Relaxed structures: CsBaIrH6

Films of CsBaIrH6 with (110) faces were cut to different thicknesses. Each has the bulk's composition, and bare surfaces. The in-plane lattice was held at the bulk's, and all atoms relaxed.

CsBaIrH6 (F-43m), relaxed in vdW-DF (SIESTA):
{"group": "F-43m", "cell": {"a": 8.514}, "sites": [["Ba", "4b", 0, 0, 0.5], ["Cs", "4a", 0, 0, 0], ["H", "24g", 0.0491, 0.25, 0.25], ["Ir", "4c", 0.25, 0.25, 0.25]]}

The (110) surface of CsBaIrH6 (F-43m), 5.8 Å film, relaxed in HSE06 (our DFT code):
18
Lattice="8.3749 0 0 0 5.922 0 0 0 18.3015" pbc="T T F"
H 6.577 1.123 6.804
H 6.577 4.799 6.804
Cs 4.137 2.961 6.976
H 4.712 0 7.583
Ir 6.347 0 8.006
Ba 7.971 2.961 8.243
H 7.992 0 8.287
H 1.922 1.75 9.129
H 1.922 4.172 9.129
H 6.109 1.211 9.173
H 6.109 4.711 9.173
H 3.804 2.961 10.015
Ba 3.784 0 10.059
Ir 2.159 2.961 10.296
H 0.525 2.961 10.718
Cs 8.324 0 11.325
H 2.389 1.838 11.498
H 2.389 4.084 11.498

The (110) surface of CsBaIrH6 (F-43m), 5.8 Å film, relaxed in PBEsol (our DFT code):
18
Lattice="8.2702 0 0 0 5.8479 0 0 0 18.3015" pbc="T T F"
H 6.479 1.112 6.798
H 6.479 4.736 6.798
Cs 4.082 2.924 7.037
H 4.631 0 7.597
Ir 6.266 0 8.013
Ba 7.889 2.924 8.221
H 7.921 0 8.272
H 1.904 1.706 9.122
H 1.904 4.142 9.122
H 6.039 1.218 9.179
H 6.039 4.63 9.179
H 3.786 2.924 10.029
Ba 3.754 0 10.081
Ir 2.131 2.924 10.288
H 0.496 2.924 10.704
Cs 8.217 0 11.265
H 2.344 1.812 11.504
H 2.344 4.036 11.504

The (110) surface of CsBaIrH6 (F-43m), 5.8 Å film, relaxed in r2SCAN (our DFT code):
18
Lattice="8.3776 0 0 0 5.9238 0 0 0 18.3015" pbc="T T F"
H 6.565 1.122 6.789
H 6.565 4.802 6.789
Cs 4.129 2.962 6.987
H 4.711 0 7.588
Ir 6.349 0 7.994
Ba 7.988 2.962 8.219
H 7.997 0 8.263
H 1.933 1.749 9.139
H 1.933 4.175 9.139
H 6.122 1.213 9.162
H 6.122 4.711 9.162
H 3.808 2.962 10.038
Ba 3.8 0 10.083
Ir 2.16 2.962 10.308
H 0.522 2.962 10.713
Cs 8.318 0 11.314
H 2.377 1.84 11.512
H 2.377 4.084 11.512

The (110) surface of CsBaIrH6 (F-43m), 5.8 Å film, relaxed in vdW-DF (SIESTA):
18
Lattice="8.5142 0 0 0 6.0204 0 0 0 18.3015" pbc="T T F"
H 6.681 1.136 6.758
H 6.681 4.884 6.758
Cs 4.167 3.01 6.943
H 4.783 0 7.573
Ir 6.457 0 7.986
H 8.131 0 8.236
Ba 8.109 3.01 8.223
H 1.974 1.777 9.119
H 1.974 4.243 9.119
H 6.231 1.233 9.182
H 6.231 4.787 9.182
Ba 3.852 0 10.078
H 3.874 3.01 10.066
Ir 2.2 3.01 10.315
H 0.526 3.01 10.728
Cs 8.425 0 11.358
H 2.424 1.874 11.543
H 2.424 4.146 11.543

The (110) surface of CsBaIrH6 (F-43m), 8.8 Å film, relaxed in HSE06 (our DFT code):
27
Lattice="8.3749 0 0 0 5.922 0 0 0 21.2255" pbc="T T F"
H 6.369 1.148 6.627
H 6.369 4.773 6.627
Cs 4.021 2.961 7.174
H 4.644 0 7.737
Ir 6.314 0 7.826
H 8 0 7.785
Ba 7.975 2.961 8.065
H 6.217 1.22 9.007
H 6.217 4.702 9.007
H 2.191 1.797 9.402
H 2.191 4.125 9.402
Cs 0.175 0 10.613
Ba 4.243 0 10.613
H 0.469 2.961 10.613
Ir 2.174 2.961 10.613
H 3.828 2.961 10.613
H 2.191 1.797 11.823
H 2.191 4.125 11.823
H 6.217 1.22 12.219
H 6.217 4.702 12.219
Ba 7.975 2.961 13.16
Ir 6.314 0 13.399
H 8 0 13.44
H 4.644 0 13.489
Cs 4.021 2.961 14.052
H 6.369 1.148 14.598
H 6.369 4.773 14.598

The (110) surface of CsBaIrH6 (F-43m), 8.8 Å film, relaxed in PBEsol (our DFT code):
27
Lattice="8.2702 0 0 0 5.8479 0 0 0 21.2255" pbc="T T F"
H 6.284 1.14 6.649
H 6.284 4.708 6.649
Cs 3.974 2.924 7.229
H 4.557 0 7.761
H 7.917 0 7.807
Ir 6.23 0 7.858
Ba 7.896 2.924 8.093
H 6.127 1.223 9.039
H 6.127 4.625 9.039
H 2.171 1.759 9.4
H 2.171 4.089 9.4
Cs 0.169 0 10.613
Ba 4.182 0 10.613
H 0.452 2.924 10.613
Ir 2.155 2.924 10.613
H 3.815 2.924 10.613
H 2.171 1.759 11.826
H 2.171 4.089 11.826
H 6.127 1.223 12.187
H 6.127 4.625 12.187
Ba 7.896 2.924 13.132
Ir 6.23 0 13.368
H 7.917 0 13.418
H 4.557 0 13.464
Cs 3.974 2.924 13.997
H 6.284 1.14 14.577
H 6.284 4.708 14.577

The (110) surface of CsBaIrH6 (F-43m), 8.8 Å film, relaxed in r2SCAN (our DFT code):
27
Lattice="8.3776 0 0 0 5.9238 0 0 0 21.2255" pbc="T T F"
H 6.368 1.147 6.616
H 6.368 4.777 6.616
Cs 4.02 2.962 7.174
H 4.643 0 7.727
Ir 6.314 0 7.815
H 8.001 0 7.777
Ba 7.988 2.962 8.058
H 6.214 1.22 8.997
H 6.214 4.703 8.997
H 2.196 1.797 9.402
H 2.196 4.127 9.402
Cs 0.167 0 10.613
Ba 4.241 0 10.613
H 0.476 2.962 10.613
Ir 2.181 2.962 10.613
H 3.837 2.962 10.613
H 2.196 1.797 11.823
H 2.196 4.127 11.823
H 6.214 1.22 12.228
H 6.214 4.703 12.228
Ba 7.988 2.962 13.167
Ir 6.314 0 13.41
H 8.001 0 13.449
H 4.643 0 13.498
Cs 4.02 2.962 14.051
H 6.368 1.147 14.61
H 6.368 4.777 14.61

The (110) surface of CsBaIrH6 (F-43m), 8.8 Å film, relaxed in vdW-DF (SIESTA):
27
Lattice="8.5142 0 0 0 6.0204 0 0 0 21.2255" pbc="T T F"
H 6.475 1.158 6.544
H 6.475 4.862 6.544
Cs 4.058 3.01 7.114
H 4.721 0 7.677
H 8.14 0 7.714
Ir 6.421 0 7.77
Ba 8.1 3.01 8.019
H 6.326 1.248 8.974
H 6.326 4.772 8.974
H 2.231 1.824 9.381
H 2.231 4.197 9.381
Cs 0.176 0 10.613
Ba 4.33 0 10.613
H 0.473 3.01 10.613
Ir 2.216 3.01 10.613
H 3.898 3.01 10.613
H 2.231 1.824 11.845
H 2.231 4.197 11.845
H 6.326 1.248 12.252
H 6.326 4.772 12.252
Ba 8.1 3.01 13.206
H 4.721 0 13.548
Ir 6.421 0 13.456
H 8.14 0 13.512
Cs 4.058 3.01 14.112
H 6.475 1.158 14.681
H 6.475 4.862 14.681

The (110) surface of CsBaIrH6 (F-43m), 11.7 Å film, relaxed in HSE06 (our DFT code):
36
Lattice="8.3749 0 0 0 5.922 0 0 0 24.1495" pbc="T T F"
H 6.436 1.138 6.608
H 6.436 4.784 6.608
Cs 4.053 2.961 6.94
H 4.641 0 7.6
Ir 6.311 0 7.81
H 7.984 0 7.891
Ba 7.979 2.961 8.051
H 6.173 1.219 8.986
H 6.173 4.703 8.986
H 2.02 1.76 9.111
H 2.02 4.162 9.111
H 3.825 2.961 10.103
Ba 4.058 0 10.254
Ir 2.163 2.961 10.288
H 0.499 2.961 10.565
Cs 0.034 0 10.834
H 2.286 1.794 11.474
H 2.286 4.128 11.474
H 6.474 1.167 12.676
H 6.474 4.755 12.676
Cs 4.221 2.961 13.315
H 4.687 0 13.585
Ir 6.35 0 13.862
Ba 8.245 2.961 13.896
H 8.012 0 14.046
H 6.207 1.201 15.038
H 6.207 4.721 15.038
H 1.985 1.742 15.164
H 1.985 4.18 15.164
Ba 3.791 0 16.099
Ir 2.124 2.961 16.339
H 3.797 2.961 16.259
H 0.454 2.961 16.55
Cs 8.24 0 17.209
H 2.248 1.823 17.541
H 2.248 4.099 17.541

The (110) surface of CsBaIrH6 (F-43m), 11.7 Å film, relaxed in PBEsol (our DFT code):
36
Lattice="8.2702 0 0 0 5.8479 0 0 0 24.1495" pbc="T T F"
H 6.354 1.128 6.632
H 6.354 4.72 6.632
Cs 4.008 2.924 7.007
H 4.56 0 7.617
Ir 6.228 0 7.845
H 7.905 0 7.929
Ba 7.894 2.924 8.068
H 6.082 1.226 9.016
H 6.082 4.622 9.016
H 2.001 1.718 9.114
H 2.001 4.13 9.114
H 3.805 2.924 10.101
Ba 4.01 0 10.282
Ir 2.138 2.924 10.292
H 0.476 2.924 10.575
Cs 0.026 0 10.843
H 2.254 1.76 11.483
H 2.254 4.087 11.483
H 6.389 1.164 12.666
H 6.389 4.684 12.666
Cs 4.161 2.924 13.307
H 4.611 0 13.574
Ir 6.273 0 13.858
Ba 8.145 2.924 13.867
H 7.94 0 14.048
H 6.136 1.206 15.036
H 6.136 4.642 15.036
H 1.947 1.698 15.133
H 1.947 4.15 15.133
Ba 3.759 0 16.082
H 3.77 2.924 16.22
Ir 2.092 2.924 16.304
H 0.425 2.924 16.532
Cs 8.143 0 17.143
H 2.219 1.796 17.518
H 2.219 4.052 17.518

The (110) surface of CsBaIrH6 (F-43m), 11.7 Å film, relaxed in r2SCAN (our DFT code):
36
Lattice="8.3776 0 0 0 5.9238 0 0 0 24.1495" pbc="T T F"
H 6.43 1.136 6.599
H 6.43 4.788 6.599
Cs 4.046 2.962 6.951
H 4.639 0 7.597
Ir 6.308 0 7.803
H 7.983 0 7.885
Ba 7.99 2.962 8.037
H 6.17 1.222 8.977
H 6.17 4.702 8.977
H 2.031 1.761 9.119
H 2.031 4.163 9.119
H 3.826 2.962 10.111
Ba 4.082 0 10.294
Ir 2.163 2.962 10.299
H 0.498 2.962 10.567
Cs 0.038 0 10.825
H 2.281 1.795 11.486
H 2.281 4.129 11.486
H 6.469 1.167 12.663
H 6.469 4.757 12.663
Cs 4.227 2.962 13.324
H 4.687 0 13.582
Ir 6.351 0 13.851
Ba 8.271 2.962 13.855
H 8.015 0 14.038
H 6.22 1.201 15.03
H 6.22 4.723 15.03
H 1.982 1.74 15.172
H 1.982 4.184 15.172
Ba 3.801 0 16.113
Ir 2.12 2.962 16.347
H 3.795 2.962 16.264
H 0.451 2.962 16.553
Cs 8.235 0 17.198
H 2.241 1.826 17.55
H 2.241 4.098 17.55

The (110) surface of CsBaIrH6 (F-43m), 11.7 Å film, relaxed in vdW-DF (SIESTA):
36
Lattice="8.5142 0 0 0 6.0204 0 0 0 24.1495" pbc="T T F"
H 6.533 1.149 6.524
H 6.533 4.871 6.524
Cs 4.085 3.01 6.887
H 4.713 0 7.553
Ir 6.416 0 7.752
H 8.12 0 7.805
Ba 8.11 3.01 7.998
H 6.286 1.246 8.953
H 6.286 4.774 8.953
H 2.067 1.791 9.087
H 2.067 4.229 9.087
H 3.887 3.01 10.114
Ba 4.167 0 10.282
Ir 2.196 3.01 10.292
H 0.495 3.01 10.553
Cs 0.044 0 10.811
H 2.311 1.819 11.5
H 2.311 4.201 11.5
H 6.568 1.191 12.65
H 6.568 4.83 12.65
Cs 4.301 3.01 13.339
H 4.752 0 13.597
Ir 6.453 0 13.858
Ba 8.424 3.01 13.867
H 8.144 0 14.036
H 6.324 1.219 15.062
H 6.324 4.802 15.062
H 2.029 1.764 15.196
H 2.029 4.256 15.196
Ba 3.853 0 16.151
H 3.863 3.01 16.345
Ir 2.159 3.01 16.397
H 0.456 3.01 16.596
Cs 8.342 0 17.262
H 2.276 1.861 17.626
H 2.276 4.16 17.626
